Relaxed crystal structures

La4C2Br5 (Immm), relaxed in r2SCAN+rVV10:
{"group": "Immm", "cell": {"a": 3.988, "b": 8.295, "c": 18.101}, "sites": [["La", "4g", 0, 0.2949, 0], ["La", "4i", 0, 0, 0.3329], ["C", "4i", 0, 0, 0.4607], ["Br", "2b", 0, 0.5, 0.5], ["Br", "8l", 0, 0.2183, 0.166]]}

LaC2 (I4/mmm), relaxed in r2SCAN+rVV10:
{"group": "I4/mmm", "cell": {"a": 3.935, "c": 6.566}, "sites": [["La", "2a", 0, 0, 0], ["C", "4e", 0, 0, 0.4019]]}

La3C4Cl (Immm), relaxed in r2SCAN+rVV10:
{"group": "Immm", "cell": {"a": 3.925, "b": 11.999, "c": 6.437}, "sites": [["La", "2c", 0.5, 0.5, 0], ["La", "4h", 0, 0.3112, 0.5], ["C", "8l", 0, 0.3438, 0.1023], ["Cl", "2a", 0, 0, 0]]}

BaLa2C6 (I4/mmm), relaxed in r2SCAN+rVV10:
{"group": "I4/mmm", "cell": {"a": 4.053, "c": 20.275}, "sites": [["Ba", "2a", 0, 0, 0], ["La", "4e", 0, 0, 0.333], ["C", "4e", 0, 0, 0.1416], ["C", "4e", 0, 0, 0.2048], ["C", "4e", 0, 0, 0.4688]]}

La2C2Cl (Imma), relaxed in r2SCAN:
{"group": "Imma", "cell": {"a": 5.67, "b": 6.414, "c": 11.403}, "sites": [["La", "4e", 0, 0.25, 0.0998], ["La", "4e", 0, 0.25, 0.6462], ["C", "8h", 0, 0.1457, 0.8706], ["Cl", "4e", 0, 0.25, 0.3765]]}

La2C2Cl (C2/m), relaxed in r2SCAN+rVV10:
{"group": "C2/m", "cell": {"a": 19.314, "b": 3.906, "c": 7.636, "beta": 135.25}, "sites": [["La", "2a", 0, 0, 0], ["La", "2d", 0, 0.5, 0.5], ["La", "4i", 0.2273, 0, 0.6728], ["C", "4i", 0.5891, 0, 0.3703], ["C", "4i", 0.6457, 0, 0.3283], ["Cl", "4i", 0.8587, 0, 0.0992]]}

La2C2Te (C2/c), relaxed in r2SCAN+rVV10:
{"group": "C2/c", "cell": {"a": 14.984, "b": 4.373, "c": 7.373, "beta": 101.41}, "sites": [["La", "8f", 0.1482, 0.3033, 0.6424], ["C", "8f", 0.2309, 0.1314, 0.0307], ["Te", "4e", 0, 0.2058, 0.25]]}

La2CCl2 (Immm), relaxed in r2SCAN+rVV10:
{"group": "Immm", "cell": {"a": 3.867, "b": 7.777, "c": 17.364}, "sites": [["La", "4g", 0, 0.2798, 0], ["La", "4i", 0, 0, 0.3257], ["C", "4i", 0, 0, 0.4589], ["Cl", "8l", 0, 0.2166, 0.1675]]}
